Relaxed structures: amorphous SiO2/HfO2 with an oxide layer of 75% Nb and 25% Ra

Each slab has the added oxide between SiO2 below and HfO2 above. Learned potentials melted, quenched and relaxed it. DFT then relaxed only its middle, for up to 12 steps.

A slab (Hf24Nb6O113Ra2Si24), relaxed in r2SCAN:
169
Lattice="10.5 0 0 0 10.5 0 0 0 30" pbc="T T F"
O 9.739 0.756 5.267
O 1.187 9.284 5.397
O 9.006 8.667 5.595
O 8.738 3.546 5.694
O 8.251 6.157 5.678
Si 10.173 9.781 5.853
O 3.973 8.956 5.996
O 6.047 0.08 6.112
O 2.245 6.961 6.054
Si 9.345 2.083 6.178
O 5.645 2.652 6.203
O 3.972 4.904 6.203
O 6.487 8.022 6.265
Si 2.411 8.58 6.268
Si 8.047 7.609 6.392
Si 8.325 4.835 6.615
O 3.032 2.526 6.721
Si 5.438 9.182 6.671
O 0.265 2.458 6.844
Si 4.377 3.445 6.835
Si 6.451 1.424 6.915
O 8.058 1.578 7.038
Si 2.793 5.747 6.982
Si 1.647 2.975 7.476
O 1.712 4.614 7.454
O 6.914 4.845 7.462
O 10.213 9.863 7.474
O 9.506 5.06 7.728
O 2.159 9.079 7.804
O 8.411 7.379 8.001
O 3.34 6.514 8.294
O 5.422 9.258 8.314
O 5.941 1.275 8.448
O 4.755 3.789 8.395
O 0.404 7.352 8.397
Si 0.667 8.96 8.418
Si 9.608 6.411 8.626
Si 6.05 4.673 8.843
O 1.731 2.239 8.905
O 5.633 6.126 9.426
Si 5.554 10.476 9.39
Si 4.101 6.607 9.71
O 6.978 3.788 9.863
O 0.559 9.527 9.906
O 9.491 5.976 10.154
O 4.311 0.575 10.291
O 3.83 8.081 10.36
Si 1.59 2.652 10.467
O 6.57 9.784 10.465
O 0.569 3.892 10.799
O 3.588 5.572 10.846
O 3.11 2.902 10.945
O 1.091 1.334 11.22
Si 10.467 5.339 11.275
Si 0.788 10.262 11.316
Si 4.191 1.788 11.397
Si 7.015 3.218 11.401
O 1.22 6.303 11.55
O 5.621 2.451 11.652
O 8.174 2.075 11.756
Si 3.493 8.624 11.876
Si 6.465 9.172 11.989
O 2.119 9.525 11.967
Si 2.692 5.935 12.143
O 9.839 10.288 12.063
O 7.008 7.625 12.217
O 7.086 4.585 12.27
O 4.886 9.252 12.429
Si 8.608 0.727 12.638
O 9.534 5.504 12.603
O 3.679 1.248 12.839
O 3.22 7.317 12.82
O 7.341 10.23 12.842
O 2.661 4.733 13.195
Nb 7.859 6.128 13.192
O 0.155 3.292 13.903
O 9.058 1.144 14.137
Nb 3.111 1.322 14.639
Nb 1.415 4.352 14.648
O 8.425 7.351 14.562
O 7.328 5.108 14.751
O 1.334 0.875 14.896
O 0.763 5.957 14.936
O 3.218 3.121 15.348
Nb 10.125 1.924 15.497
O 4.06 0.202 15.591
O 8.641 3 16.14
O 6.916 9.234 16.118
O 0.93 3.278 16.331
Nb 7.98 7.871 16.387
Nb 7.71 4.585 16.517
Ra 1.511 7.961 16.452
O 9.963 0.791 16.938
O 9.514 8.552 17.128
O 6.051 4.04 17.169
O 6.72 6.5 17.162
O 2.767 5.572 17.293
O 9.126 5.692 17.275
Hf 2.727 3.539 17.361
Ra 5.935 0.665 17.639
O 3.222 1.729 18.061
Hf 9.598 0.023 18.787
Hf 5.965 5.456 18.792
O 1.379 3.989 18.893
O 7.792 4.254 18.925
O 0.969 9.425 18.889
O 7.872 9.463 18.882
O 3.964 9.636 18.913
O 4.148 4.201 18.962
O 0.751 6.609 19.077
Hf 9.332 5.701 19.342
Hf 2.413 0.397 19.357
Hf 2.616 5.74 19.373
O 4.546 6.789 19.374
O 8.496 1.572 19.465
O 0.562 1.357 19.579
O 7.455 6.647 19.668
O 5.906 1.928 20.223
Hf 7.642 2.962 20.463
Hf 0.767 8.186 20.54
Hf 7.867 8.427 20.539
Hf 4.208 8.47 20.486
Hf 0.975 3.015 20.557
Hf 4.374 3.066 20.614
O 2.744 1.871 20.759
O 9.636 4.166 20.826
O 9.553 7.119 20.806
O 2.536 7.217 20.784
O 5.997 4.448 20.948
O 9.607 9.65 20.912
O 6.037 9.225 21.019
O 2.563 4.452 21.064
O 2.518 9.69 21.059
O 0.793 3.207 22.668
O 4.317 3.208 22.67
O 7.805 3.206 22.674
O 0.807 8.458 22.666
O 4.327 8.46 22.663
O 7.817 8.457 22.669
O 0.808 0.486 22.859
O 4.313 0.487 22.857
O 7.811 0.487 22.866
O 0.81 5.733 22.866
O 4.315 5.735 22.867
O 7.811 5.736 22.872
Hf 2.562 9.877 23.143
Hf 6.064 9.873 23.147
Hf 9.559 9.872 23.15
Hf 2.56 4.627 23.151
Hf 6.063 4.622 23.16
Hf 9.557 4.621 23.157
Hf 0.804 1.959 24.251
Hf 4.309 1.958 24.252
Hf 7.807 1.959 24.259
Hf 0.814 7.211 24.252
Hf 4.318 7.213 24.251
Hf 7.816 7.213 24.258
O 2.552 3.257 24.618
O 6.057 3.255 24.636
O 9.551 3.256 24.634
O 2.568 8.511 24.615
O 6.068 8.509 24.627
O 9.564 8.508 24.629
O 2.558 0.818 24.669
O 6.055 0.812 24.674
O 9.56 0.813 24.677
O 2.564 6.071 24.675
O 6.063 6.067 24.683
O 9.566 6.065 24.681

A slab (Hf24Nb6O113Ra2Si24), relaxed in r2SCAN:
169
Lattice="10.5 0 0 0 10.5 0 0 0 30" pbc="T T F"
O 8.508 2.124 5.411
O 8 7.351 5.422
O 0.157 7.94 5.379
O 2.84 7.321 5.462
O 0.565 1.267 5.566
O 5.411 6.386 5.626
O 2.162 9.77 5.576
O 5.884 2.443 5.651
O 3.276 1.653 5.782
O 7.429 4.682 5.78
O 9.048 9.944 5.777
Si 9.534 1 6.044
Si 1.643 8.293 5.959
Si 9.2 8.319 6.028
Si 7.337 3.072 6.085
Si 6.974 6.236 6.098
Si 1.981 0.748 6.191
Si 3.934 6.487 6.321
O 3.195 5.057 6.546
Si 4.66 1.943 6.601
O 4.979 0.571 7.416
O 9.583 1.3 7.648
O 9.196 7.953 7.631
O 1.437 8.235 7.556
O 7.467 2.858 7.693
O 4.41 3.12 7.69
O 7.012 6.582 7.699
O 1.915 0.639 7.837
Si 3.121 4.091 7.834
O 4.149 7.168 7.762
O 1.792 3.168 7.966
O 7.395 0.229 8.263
Si 8.22 1.629 8.451
Si 5.835 0.018 8.669
Si 8.152 7.243 8.659
Si 1.863 1.843 8.928
O 5.36 9.022 9.041
Si 1.41 8.29 9.139
O 3.127 4.953 9.183
Si 4.306 7.812 9.223
O 8.671 6.03 9.612
O 0.894 6.863 9.73
O 7.705 8.384 9.725
O 2.922 8.518 9.681
O 3.205 1.893 9.867
O 8.475 2.146 9.935
O 0.458 9.398 9.857
O 5.767 0.952 9.977
O 0.668 1.799 10.006
O 4.632 6.631 10.342
Si 3.635 5.338 10.659
Si 8.625 5.773 11.219
O 4.193 3.945 11.319
Si 0.986 6.589 11.335
Si 7.701 8.616 11.33
Si 3.568 2.413 11.383
Si 8.373 2.697 11.449
O 8.02 4.296 11.528
Si 0.179 9.383 11.468
Si 6.032 0.773 11.559
Si 0.717 1.777 11.64
O 2.384 5.824 11.596
O 10.161 5.762 11.784
O 9.088 9.332 11.779
O 6.524 9.689 11.776
O 7.798 7.051 11.911
O 0.76 0.225 12.137
O 4.592 1.349 12.113
O 7.183 1.795 12.095
O 2.105 2.475 12.124
O 9.835 2.47 12.134
O 0.886 8.046 12.081
O 4.935 3.051 14.632
O 7.845 1.48 14.976
O 2.511 7.766 14.951
O 2.273 2.265 15.119
O 6.232 8.355 15.075
Ra 9.074 7.712 15.441
Nb 6.284 2.134 15.717
Nb 3.37 3.505 15.68
O 2.157 5.035 15.671
O 9.991 10.136 15.733
O 5.302 0.416 16.008
O 6.844 4.127 16.038
Ra 2.137 10.367 16.242
Nb 2.581 6.776 16.387
O 4.435 5.499 16.543
Nb 8.995 0.865 16.64
Nb 5.893 9.162 16.59
O 7.66 9.745 16.946
O 10.466 1.947 17.026
O 0.862 7.45 17.028
O 4.087 8.098 17.135
O 4.2 2.695 17.176
Nb 6.123 5.316 17.236
O 7.187 6.905 17.155
O 7.305 1.997 17.311
O 6.153 4.033 18.745
O 2.44 6.33 18.73
O 9.079 0.916 18.768
O 2.199 1.05 18.771
O 2.124 3.573 18.926
O 9.275 6.295 18.879
O 9.313 8.76 18.935
O 5.805 9.003 18.853
O 9.22 3.506 19.044
O 5.68 6.459 19.014
O 2.212 8.865 19.011
Hf 0.438 2.316 19.105
Hf 0.52 7.517 19.117
O 5.655 1.365 19.158
Hf 3.809 2.251 19.201
Hf 7.612 7.524 19.227
Hf 7.497 2.294 19.341
Hf 3.983 7.654 19.268
Hf 2.277 4.966 20.408
Hf 9.222 10.126 20.445
Hf 9.303 4.945 20.45
Hf 5.754 5.046 20.539
Hf 2.143 10.226 20.471
Hf 5.714 10.292 20.482
O 0.406 0.868 20.564
O 0.591 6.093 20.586
O 3.855 0.826 20.708
O 7.535 6.112 20.689
O 7.525 0.824 20.762
O 4.074 3.58 20.767
O 3.962 6.129 20.756
O 0.499 3.571 20.898
O 0.469 8.812 20.906
O 4.054 8.845 20.907
O 7.49 8.804 20.874
O 7.421 3.592 20.952
O 2.244 4.708 22.583
O 5.741 4.715 22.58
O 9.243 4.709 22.578
O 2.245 9.956 22.582
O 5.742 9.964 22.578
O 9.239 9.96 22.579
O 2.242 2.179 22.774
O 5.742 2.187 22.773
O 9.243 2.182 22.774
O 2.242 7.429 22.776
O 5.742 7.437 22.779
O 9.242 7.432 22.769
Hf 0.493 3.296 23.064
Hf 3.991 3.299 23.064
Hf 7.493 3.3 23.061
Hf 0.493 8.545 23.061
Hf 3.991 8.548 23.066
Hf 7.493 8.55 23.062
Hf 2.241 0.71 24.166
Hf 5.742 0.713 24.163
Hf 9.241 0.711 24.164
Hf 2.241 5.96 24.168
Hf 5.741 5.963 24.167
Hf 9.242 5.962 24.161
O 0.492 4.666 24.535
O 3.993 4.667 24.539
O 7.492 4.668 24.535
O 0.49 9.916 24.533
O 3.993 9.917 24.539
O 7.492 9.918 24.537
O 0.492 1.857 24.593
O 3.991 1.859 24.59
O 7.491 1.861 24.588
O 0.489 7.108 24.59
O 3.99 7.109 24.594
O 7.495 7.11 24.589

A slab (Hf24Nb6O113Ra2Si24), relaxed in r2SCAN:
169
Lattice="10.5 0 0 0 10.5 0 0 0 30" pbc="T T F"
O 2.934 7.616 5.128
O 2.021 5.082 5.281
O 2.283 10.496 5.496
O 10.009 3.853 5.646
O 4.697 5.555 5.686
Si 3.159 6.142 5.811
O 1.854 2.555 5.901
O 7.084 4.106 5.902
Si 2.674 8.983 6.01
Si 1.091 3.98 6.079
O 6.705 0.15 6.26
Si 2.622 1.268 6.479
O 4.266 1.364 6.467
Si 8.585 3.684 6.493
O 9.384 10.019 6.456
Si 6.032 5.204 6.576
O 4.204 9.258 6.587
O 8.49 2.088 6.837
O 6.965 6.523 6.829
O 1.292 8.655 6.841
Si 5.177 0.056 6.866
Si 8.154 0.487 6.987
O 9.471 7.399 7.059
Si 10.236 8.835 7.252
O 2.877 6.383 7.399
O 1.141 4.42 7.646
O 8.774 4.814 7.673
Si 8.352 6.4 7.692
O 2.164 1.002 8.039
O 5.543 4.683 8.049
O 5.476 10.496 8.429
Si 2.068 5.465 8.462
O 8.065 0.122 8.566
O 10.206 9.215 8.833
O 8.05 7.626 8.986
O 3.231 4.684 9.301
Si 8.62 9.19 9.309
Si 4.82 4.932 9.481
O 1.17 6.28 9.505
Si 2.069 0.947 9.684
Si 5.088 0.034 9.971
O 5.109 6.424 10.048
O 3.596 0.658 10.209
O 1.429 2.335 10.252
O 5.241 9.013 10.457
O 1.154 10.367 10.495
O 5.402 3.901 10.58
O 2.961 7.836 10.636
O 6.205 0.871 10.796
Si 1.576 7.044 10.887
Si 4.539 7.66 10.927
O 8.89 9.595 10.859
O 0.364 8.009 11.198
Si 10.484 9.551 11.312
Si 0.768 2.408 11.756
O 9.862 1.655 12.006
O 7.55 4.678 11.954
Si 6.056 4.048 12.057
O 0.561 3.919 12.176
O 1.767 6.123 12.183
Si 6.221 1.043 12.403
O 4.808 7.514 12.509
O 1.868 1.668 12.739
O 6.075 2.6 12.757
O 4.898 0.239 12.905
O 9.686 6.021 12.895
O 0.042 9.886 12.908
O 5.183 5.003 13.04
Si 0.659 5.282 13.042
O 7.526 0.48 13.182
Si 8.193 5.511 13.215
Nb 3.142 0.503 13.534
O 7.128 6.716 13.54
Si 5.504 6.516 13.572
Nb 9.329 0.691 13.678
O 8.225 4.551 14.502
O 1.085 5.118 14.551
O 2.735 9.565 14.563
O 9.664 2.269 14.673
O 3.454 1.479 15.005
O 4.89 6.76 15.049
O 9.517 10.226 15.335
Nb 8.507 3.322 15.943
O 6.726 2.864 16.096
Ra 1.691 3.23 16.274
O 5.409 10.293 16.294
Hf 3.389 10.364 16.463
Ra 0.768 6.823 16.609
O 1.382 0.42 16.868
O 9.335 4.506 17.048
Nb 4.786 6.647 16.967
O 3.257 8.347 17.147
Nb 10.082 0.02 17.193
O 9.001 1.666 17.175
O 5.782 5.164 17.237
O 3.18 5.433 17.294
O 3.847 2.151 17.532
O 5.999 8.015 17.48
O 9.938 8.75 17.717
Hf 5.641 3.131 17.782
Nb 5.985 9.896 18.02
O 7.835 9.864 18.449
O 4.05 10.381 18.423
O 6.293 1.301 18.5
O 7.348 3.509 18.783
O 1.994 3.332 19.127
O 10.013 0.448 19.188
O 9.866 6.522 19.219
O 1.944 6.904 19.15
Hf 8.267 1.652 19.273
Hf 3.255 5.086 19.316
O 4.556 6.707 19.276
Hf 3.264 8.584 19.318
Hf 3.35 1.596 19.519
O 9.685 3.216 19.487
Hf 8.747 8.289 19.502
Hf 8.577 4.927 19.59
O 7.4 6.715 19.578
O 4.649 3.629 19.683
O 2.105 10.229 19.715
O 5.293 9.115 20.016
O 10.384 8.586 20.686
Hf 0.694 3.355 20.804
Hf 0.817 6.776 20.809
Hf 5.942 7.285 20.866
Hf 0.497 0.042 20.992
O 7.533 0.964 20.969
O 2.187 5.076 21.035
O 4.558 1.326 21.108
O 2 1.738 21.1
O 2.844 8.087 21.21
O 7.561 8.811 21.161
O 7.521 4.403 21.278
O 10.03 5.102 21.276
O 10.045 1.739 21.529
Hf 5.94 10.449 21.932
O 4.883 5.66 21.969
Hf 5.809 3.641 22.106
O 7.269 6.778 22.455
O 5.258 8.34 22.656
O 1.731 10.148 22.654
O 1.367 3.504 22.779
O 1.585 6.764 22.794
O 9.742 10.123 22.778
Hf 2.943 1.512 22.916
O 6.569 2.077 22.95
Hf 8.582 5.192 23.034
O 9.628 6.982 23.032
Hf 8.549 1.369 23.068
O 3.991 3.33 23.069
Hf 2.885 5.125 23.094
Hf 3.174 8.549 23.103
O 9.237 3.288 23.273
O 4.17 10.473 23.341
Hf 8.244 8.491 23.439
O 7.241 10.285 23.437
O 6.672 4.704 23.814
Hf 5.799 6.568 23.892
O 3.804 6.715 24.154
Hf 0.55 10.222 24.367
Hf 0.374 3.337 24.474
Hf 0.488 6.875 24.493
O 1.762 1.553 24.579
O 1.843 8.6 24.733
O 9.758 1.371 24.761
O 1.754 4.979 24.802
O 9.778 5.162 24.814
O 7.074 7.695 24.844
O 9.816 8.632 24.918

A slab (Hf24Nb6O113Ra2Si24), relaxed in r2SCAN:
169
Lattice="10.5 0 0 0 10.5 0 0 0 30" pbc="T T F"
O 0.076 7.246 5.183
O 2.615 6.814 5.358
O 7.717 6.801 5.712
O 5.443 2.107 5.849
O 3.907 4.44 5.763
O 1.752 9.341 5.824
O 6.523 4.466 5.9
Si 1.427 7.761 5.934
O 3.986 0.092 6.009
O 5.176 6.732 6.001
Si 9.23 7.217 6.112
Si 3.738 6.014 6.191
O 6.92 10.473 6.195
Si 5.208 3.607 6.326
O 9.103 8.836 6.297
Si 5.449 0.635 6.529
Si 6.545 5.991 6.468
Si 2.524 10.424 6.756
O 1.488 1.186 6.982
Si 8.323 10.082 6.965
O 9.348 0.839 7.167
O 10.342 3.313 7.196
O 9.539 5.99 7.156
O 1.266 7.563 7.551
Si 0.108 1.765 7.677
O 3.376 6.123 7.776
O 5.057 3.62 7.942
Si 10.142 4.735 7.976
O 5.37 0.556 8.148
O 6.45 5.825 8.118
O 2.964 9.984 8.275
O 7.96 9.428 8.392
Si 2.001 6.512 8.547
O 1.083 5.178 8.587
Si 5.653 4.68 9.006
Si 4.172 0.146 9.154
O 0.165 1.875 9.291
O 9.179 4.538 9.276
O 6.759 3.646 9.622
Si 8.879 9.092 9.711
O 10.301 9.928 9.774
O 2.226 7.181 9.967
O 4.641 9.376 10.036
O 9.284 7.554 10.058
O 3.836 1.349 10.192
O 4.638 5.118 10.159
Si 0.181 0.833 10.539
Si 8.764 4.734 10.815
O 7.037 1.274 10.892
Si 6.909 2.858 11.006
O 8.011 9.482 11.012
O 7.417 5.609 11.211
O 1.566 1.144 11.314
Si 3.013 1.87 11.506
O 3.09 3.514 11.515
O 8.373 3.348 11.565
Si 4.495 4.399 11.628
O 9.967 5.535 11.584
Si 9.684 7.164 11.623
Si 2.065 7.308 11.566
Si 4.653 8.889 11.555
O 9.565 0.966 11.707
O 5.801 7.787 11.731
Si 8.055 0.384 11.781
O 5.586 3.182 11.862
O 0.595 7.887 11.974
O 3.211 8.335 12.058
O 2.193 5.829 12.2
O 5.105 10.11 12.494
O 4.995 5.476 12.713
Nb 6.737 6.53 12.748
O 8.522 7.404 12.713
O 3.473 1.558 13.04
O 7.537 0.245 13.303
Nb 1.596 4.941 13.826
Si 6.07 10.202 13.78
O 3.012 3.924 14.408
O 6.22 8.708 14.407
O 6.956 6.04 14.555
Nb 4.228 2.267 14.665
O 0.056 4.075 14.708
O 1.577 6.406 14.749
O 5.403 0.719 14.817
O 5.726 3.38 14.807
O 3.24 1.759 16.136
Hf 6.524 4.615 16.133
Nb 6.457 7.855 16.161
O 0.435 1.92 16.547
Nb 10.327 3.706 16.572
O 5.435 6.335 16.561
O 8.142 7.691 16.63
O 8.464 4.188 16.877
Ra 2.754 7.153 16.921
O 1.192 4.718 17.216
O 2.015 9.937 17.308
O 5.279 3.92 17.424
O 5.74 8.996 17.452
Nb 1.988 1.246 17.556
Ra 8.895 9.793 18.117
O 2.63 2.704 18.737
O 10.233 3.194 18.859
O 0.589 0.719 19.01
O 0.372 8.297 18.971
O 3.428 0.439 19.137
O 6.968 5.728 19.142
O 6.737 0.413 19.155
O 3.376 5.472 19.153
O 3.416 8.335 19.209
O 7.013 3.179 19.303
Hf 5.32 4.426 19.327
O 10.363 5.652 19.301
Hf 1.53 4.402 19.419
Hf 5.123 9.765 19.355
Hf 8.65 4.381 19.544
Hf 1.78 9.507 19.622
O 8.601 8.119 20.374
O 4.904 2.957 20.621
Hf 10.395 7.149 20.634
O 5.48 8.23 20.558
Hf 6.976 1.685 20.676
Hf 3.29 1.812 20.701
Hf 10.381 1.779 20.698
Hf 3.424 6.908 20.705
Hf 7.034 6.994 20.744
O 1.557 3.01 20.944
O 8.783 3.012 21.001
O 5.105 0.438 21.148
O 8.736 0.514 21.068
O 1.728 5.66 21.095
O 5.159 5.701 21.126
O 1.714 8.157 21.12
O 1.684 0.397 21.207
O 8.659 5.656 21.194
O 3.421 1.576 22.823
O 6.927 1.572 22.821
O 10.43 1.576 22.823
O 3.417 6.824 22.805
O 6.927 6.818 22.802
O 10.434 6.824 22.804
O 3.429 4.295 23.016
O 6.928 4.29 23.007
O 10.429 4.294 23.016
O 3.427 9.549 23.006
O 6.929 9.544 22.999
O 10.431 9.548 23.006
Hf 1.679 0.168 23.303
Hf 5.179 0.162 23.298
Hf 8.68 0.162 23.299
Hf 1.678 5.412 23.294
Hf 5.179 5.406 23.29
Hf 8.679 5.405 23.29
Hf 3.428 2.825 24.41
Hf 6.928 2.823 24.406
Hf 10.428 2.825 24.41
Hf 3.427 8.073 24.391
Hf 6.929 8.07 24.386
Hf 10.431 8.072 24.39
O 1.678 1.529 24.786
O 5.179 1.526 24.776
O 8.678 1.524 24.778
O 1.679 3.974 24.829
O 5.182 3.971 24.828
O 8.675 3.97 24.828
O 1.677 6.779 24.769
O 5.177 6.777 24.756
O 8.68 6.774 24.758
O 1.679 9.222 24.822
O 5.181 9.217 24.817
O 8.677 9.215 24.816

A slab (Hf24Nb6O113Ra2Si24), relaxed in r2SCAN:
169
Lattice="10.5 0 0 0 10.5 0 0 0 30" pbc="T T F"
O 3.533 9.895 5.247
O 1.272 0.677 5.336
O 3.287 2.171 5.303
O 3.229 7.18 5.597
O 9.991 2.781 5.69
O 2.45 4.68 5.814
Si 2.821 0.724 5.85
O 9.232 0.253 6.039
O 5.011 3.895 5.991
Si 0.002 1.269 6.097
O 7.404 2.807 6.147
Si 3.462 3.5 6.21
Si 3.416 8.642 6.278
Si 2.376 6.126 6.508
Si 8.826 3.444 6.618
O 8.62 5.064 6.717
O 0.836 6.633 6.67
Si 6.089 3.212 6.994
O 1.993 8.897 7.074
O 4.726 8.61 7.211
O 7.237 9.408 7.165
Si 8.752 9.887 7.339
O 6.768 6.92 7.411
O 3.221 0.674 7.457
O 9.786 8.64 7.511
Si 0.744 7.982 7.6
O 0.48 1.343 7.657
O 5.498 1.942 7.817
O 3.233 3.182 7.809
Si 7.53 5.58 7.833
Si 6.188 8.374 7.829
O 6.457 4.384 8.046
O 3.021 6.167 8.023
O 9.069 2.975 8.16
Si 3.953 1.817 8.358
O 8.807 0.345 8.658
Si 9.789 1.639 8.717
O 1.163 7.534 9.143
O 8.179 5.757 9.315
O 6.029 8.554 9.434
Si 2.533 6.682 9.472
O 3.609 1.597 9.9
O 10.49 2.058 10.09
O 3.685 7.565 10.188
O 2.341 5.337 10.337
Si 4.94 8.475 10.645
O 6.706 4.072 10.824
Si 7.998 5.082 10.777
O 9.394 4.318 11.132
O 4.356 9.909 11.068
Si 4.107 0.966 11.314
Si 10.394 3.063 11.35
O 5.516 1.702 11.608
Si 2.687 4.556 11.712
O 1.387 3.526 11.838
O 4.19 3.855 11.767
O 7.7 6.264 11.847
Si 5.748 3.29 11.879
O 5.698 7.924 11.96
O 9.643 2.077 12.405
O 3.015 1.191 12.514
Si 6.587 6.901 12.834
O 2.754 5.674 12.859
O 6.692 3.193 13.215
O 5.565 5.781 13.484
Si 9.641 1.459 13.873
Si 2.362 1.445 13.979
O 0.724 1.126 14.165
O 8.738 0.203 14.341
O 8.28 5.14 14.303
O 7.177 7.51 14.256
Si 7.699 3.646 14.385
Nb 3.762 6.294 14.384
O 3.561 8.015 14.41
O 2.527 2.943 14.55
O 8.918 2.636 14.785
O 2.872 0.325 15.05
O 0.548 8.867 15.093
O 2.433 5.532 15.5
Nb 6.907 6.017 15.538
O 6.699 3.926 15.665
O 6.36 1.077 15.793
O 5.15 6.415 15.978
Nb 1.261 10.153 16.031
Nb 8.255 0.384 16.261
Nb 2.585 3.7 16.389
O 4.377 3.786 16.541
Ra 0.095 6.704 16.579
Ra 4.865 9.323 16.557
O 10.131 0.478 16.656
Nb 5.922 2.535 17.02
O 7.855 5.942 17.101
O 7.794 9.325 17.072
O 2.064 2.063 17.2
O 2.157 9.08 17.272
O 7.882 1.895 17.454
O 1.619 4.715 17.743
O 4.627 1.652 17.867
O 6.381 3.529 18.749
Hf 2.738 1.635 19.123
O 3.774 7.136 19.103
O 1.227 7.163 19.087
O 9.063 7.171 19.099
O 6.532 7.259 19.076
O 1.377 0.095 19.196
O 6.591 0.13 19.18
O 8.937 3.72 19.23
O 3.858 10.322 19.154
O 9.075 0.162 19.278
O 3.491 3.662 19.274
Hf 7.743 5.502 19.271
Hf 2.525 5.507 19.402
Hf 7.811 1.859 19.517
Hf 2.419 8.835 19.471
Hf 7.745 8.922 19.458
O 1.047 2.207 20.337
Hf 10.485 0.219 20.649
Hf 5.047 3.617 20.596
O 6.26 5.301 20.647
Hf 5.154 7.149 20.628
Hf 5.184 0.107 20.673
Hf 10.269 3.677 20.727
O 1.011 5.273 20.709
Hf 10.355 7.159 20.662
O 6.292 1.98 20.868
O 0.999 8.883 20.948
O 6.304 8.878 20.949
O 3.77 1.775 21.017
O 3.78 5.427 21.116
O 8.954 5.492 21.092
O 3.749 8.807 21.133
O 8.996 8.843 21.107
O 9.083 1.903 21.168
O 4.91 0.137 22.773
O 10.161 0.127 22.788
O 4.91 3.634 22.774
O 10.163 3.629 22.79
O 4.911 7.136 22.77
O 10.162 7.131 22.791
O 2.382 0.131 22.969
O 7.635 0.14 22.98
O 2.385 3.634 22.972
O 7.637 3.637 22.979
O 2.382 7.134 22.967
O 7.639 7.139 22.979
Hf 3.502 1.883 23.255
Hf 8.753 1.887 23.274
Hf 3.501 5.386 23.254
Hf 8.754 5.387 23.275
Hf 3.501 8.884 23.252
Hf 8.753 8.889 23.273
Hf 0.92 0.13 24.367
Hf 6.161 0.139 24.362
Hf 0.922 3.631 24.369
Hf 6.163 3.638 24.362
Hf 0.921 7.132 24.369
Hf 6.163 7.138 24.359
O 4.872 1.89 24.73
O 10.13 1.881 24.743
O 4.87 5.391 24.729
O 10.126 5.379 24.747
O 4.87 8.888 24.726
O 10.126 8.887 24.746
O 2.072 1.88 24.787
O 7.313 1.89 24.797
O 2.068 5.385 24.787
O 7.31 5.389 24.791
O 2.07 8.879 24.787
O 7.31 8.89 24.793
